Relaxed point defects in Cs3TaS4 (Pnma)

Each is one defect in a periodic cell, named by the atoms that it adds and removes. Nearby atoms may have rearranged, and its site needn't be the most stable one. Unless it was free, the lattice is the bulk crystal's, which may come from another functional.

One interstitial H atom (Cs24HS32Ta8, charge +1), relaxed in r2SCAN+rVV10:
65
Lattice="-9.9102 0 -9.9285 -9.9102 0 9.9285 -9.9102 11.4943 0" pbc="T T T"
Cs -14.32 6.161 -7.784
S -16.94 8.534 -7.53
Cs -19.36 11.076 -7.027
Cs -13.39 2.786 -5.828
S -9.805 2.877 -5.658
S -16.552 4.75 -5.462
S -6.632 0.976 -5.386
Ta -21.993 8.637 -5.177
Ta -7.699 2.891 -4.778
S -23.097 10.509 -4.512
S -13.255 6.763 -4.434
S -19.894 8.636 -4.287
Cs -16.36 8.647 -4.078
Cs -10.487 5.221 -2.983
Cs -10.338 0.459 -2.909
Cs -20.255 5.304 -2.883
S -17.753 2.849 -2.527
S -7.842 2.969 -2.506
S -12.832 2.834 -2.44
Cs -15.289 0.462 -2.104
Cs -5.428 0.486 -2.055
Cs -15.353 5.276 -2.06
Cs -11.597 8.702 -0.926
Cs -21.258 8.667 -0.835
S -8.349 6.809 -0.715
S -24.844 8.617 -0.671
S -15.004 8.633 -0.716
S -18.196 6.757 -0.464
S -28.016 10.517 -0.468
S -18.182 10.532 -0.43
Ta -12.643 2.829 -0.177
Ta -2.733 2.879 -0.179
H -7.713 5.86 0.007
Ta -17.097 8.632 0.192
Ta -26.929 8.679 0.169
S -11.478 4.683 0.449
S -11.61 0.905 0.461
S -1.65 0.99 0.483
S -21.469 4.768 0.465
S -14.744 2.877 0.711
S -4.855 2.912 0.669
Cs -8.417 2.54 0.89
Cs -18.316 2.97 0.874
Cs -14.372 6.203 2.024
Cs -14.418 11.04 2.045
Cs -24.301 11.059 2.154
S -16.913 8.609 2.453
S -11.924 8.649 2.484
S -21.889 8.617 2.581
Cs -19.365 6.214 2.915
Cs -9.552 6.115 2.964
Cs -19.398 10.978 2.98
Cs -13.372 2.894 4.104
S -9.825 2.837 4.28
S -16.505 4.746 4.44
S -6.629 0.968 4.468
Ta -22.026 8.618 4.849
Ta -7.709 2.856 5.133
S -13.158 6.731 5.372
S -23.096 10.509 5.51
S -19.92 8.578 5.745
Cs -16.298 8.639 5.771
Cs -10.351 0.457 7.043
S -12.773 2.864 7.482
Cs -15.205 5.29 7.744

One interstitial H atom (Cs24HS32Ta8, charge -1), loosely relaxed in r2SCAN+rVV10:
65
Lattice="-9.9102 0 -9.9285 -9.9102 0 9.9285 -9.9102 11.4943 0" pbc="T T T"
Cs -14.408 6.19 -7.874
S -16.932 8.591 -7.499
Cs -19.408 11.058 -7.014
Cs -13.258 2.875 -5.852
S -6.732 0.856 -5.573
S -9.733 2.864 -5.586
S -16.524 4.76 -5.434
Ta -22.027 8.596 -5.15
Ta -7.495 2.86 -4.698
S -13.224 6.761 -4.502
S -23.14 10.466 -4.498
S -19.917 8.611 -4.28
Cs -16.348 8.748 -4.115
Cs -10.377 0.477 -2.961
Cs -10.371 5.254 -2.964
Cs -20.25 5.301 -2.876
S -17.75 2.872 -2.506
S -12.854 2.87 -2.45
S -8.053 2.864 -2.443
Cs -15.331 0.423 -2.082
Cs -5.459 0.579 -2.137
Cs -15.33 5.321 -2.081
Cs -11.393 8.571 -0.882
Cs -21.301 8.661 -0.88
S -24.869 8.587 -0.713
S -14.962 8.649 -0.711
S -8.252 6.716 -0.499
S -18.16 6.752 -0.476
S -28.068 10.483 -0.48
S -18.165 10.517 -0.489
Ta -12.663 2.87 -0.188
Ta -2.706 2.87 -0.146
Ta -26.978 8.594 0.163
Ta -17.069 8.638 0.168
S -11.578 0.975 0.447
S -11.577 4.765 0.447
S -1.632 0.976 0.503
S -21.45 4.76 0.508
S -14.765 2.872 0.694
S -4.826 2.871 0.709
Cs -8.428 2.869 0.866
Cs -18.286 2.871 1.007
Cs -14.426 6.186 2.065
Cs -24.337 11.042 2.065
Cs -14.407 11.046 2.058
S -16.929 8.641 2.434
S -21.884 8.639 2.512
S -11.979 8.594 2.511
Cs -19.402 6.172 2.92
Cs -9.459 6.178 2.886
Cs -19.367 11.058 2.892
Cs -13.525 2.864 4.196
S -9.816 2.872 4.292
S -16.636 4.858 4.346
S -6.61 0.994 4.49
Ta -22.022 8.634 4.78
Ta -7.702 2.875 5.152
S -13.182 6.705 5.444
S -23.089 10.523 5.448
S -19.913 8.622 5.651
Cs -16.347 8.484 5.82
H -15.703 2.862 6
Cs -10.338 0.439 7.051
S -12.71 2.871 7.523
Cs -15.371 5.157 7.782
